Relaxed surfaces of CaSn (Cmcm)

Miller indices refer to the conventional cell with roughly a = 4.8 Å, b = 11.5 Å, c = 4.4 Å. A slab's termination, or an adsorbate's site, needn't be the most stable one. Unless it was free, the lattice is the bulk crystal's, which may come from another functional.

A (010) slab with H added as an adsorbate (8 Ca, 1 H and 8 Sn atoms), relaxed in r2SCAN with the first 8 atoms held:
17
Lattice="4.3697 4.8176 0 -4.3697 4.8176 0 0 0 23.8576" pbc="T T F"
Ca -3.277 4.818 6.386
Ca 1.092 4.818 6.386
Sn -1.092 2.409 6.751
Sn -1.092 7.226 6.751
Sn 1.092 2.409 8.747
Sn 1.092 7.226 8.747
Ca -1.092 4.818 9.348
Ca 3.277 4.818 9.348
Ca 1.09 2.409 12.075
Ca 1.09 7.227 12.074
Sn 3.274 4.817 12.439
Sn -1.094 4.818 12.661
Sn -3.461 4.817 14.537
Sn 1.271 4.82 14.538
Ca -1.094 2.697 15.201
Ca -1.096 6.941 15.199
H -1.114 4.82 16.074

A (010) slab with H added as an adsorbate (8 Ca, 1 H and 8 Sn atoms), relaxed in r2SCAN with the first 8 atoms held:
17
Lattice="4.3697 4.8176 0 -4.3697 4.8176 0 0 0 23.8576" pbc="T T F"
Ca -3.277 4.818 6.386
Ca 1.092 4.818 6.386
Sn -1.092 2.409 6.751
Sn -1.092 7.226 6.751
Sn 1.092 2.409 8.747
Sn 1.092 7.226 8.747
Ca -1.092 4.818 9.348
Ca 3.277 4.818 9.348
Ca 1.092 2.409 11.974
Ca 1.092 7.226 12.009
Sn -1.092 4.818 12.616
Sn 3.277 4.818 12.616
H 1.092 2.409 14.11
Sn -3.277 4.578 14.592
Sn 1.092 5.057 14.592
Ca -0.865 2.409 14.939
Ca -1.32 7.226 14.939

A (010) slab with H added as an adsorbate (8 Ca, 1 H and 8 Sn atoms), relaxed in r2SCAN with the first 8 atoms held:
17
Lattice="4.3697 4.8176 0 -4.3697 4.8176 0 0 0 23.8576" pbc="T T F"
Ca -3.277 4.818 6.386
Ca 1.092 4.818 6.386
Sn -1.092 2.409 6.751
Sn -1.092 7.226 6.751
Sn 1.092 2.409 8.747
Sn 1.092 7.226 8.747
Ca -1.092 4.818 9.348
Ca 3.277 4.818 9.348
Ca 1.101 2.409 12.05
Ca 1.084 7.226 12.05
Sn -1.092 4.82 12.556
Sn 3.277 4.815 12.556
Sn -3.277 4.818 14.478
Sn 1.092 4.818 14.478
Ca -1.092 2.409 15.127
Ca -1.092 7.226 15.308
H -1.092 7.226 17.315

A (010) slab (8 Ca and 8 Sn atoms), relaxed in r2SCAN with the first 8 atoms held:
16
Lattice="4.3697 4.8176 0 -4.3697 4.8176 0 0 0 23.8576" pbc="T T F"
Ca -3.277 4.818 6.386
Ca 1.092 4.818 6.386
Sn -1.092 2.409 6.751
Sn -1.092 7.226 6.751
Sn 1.092 2.409 8.747
Sn 1.092 7.226 8.747
Ca -1.092 4.818 9.348
Ca 3.277 4.818 9.348
Ca 1.095 2.408 12.003
Ca 1.095 7.226 12.003
Sn -1.09 4.817 12.601
Sn 3.28 4.817 12.598
Sn -3.275 4.818 14.593
Sn 1.095 4.816 14.593
Ca -1.091 2.408 14.961
Ca -1.088 7.226 14.961
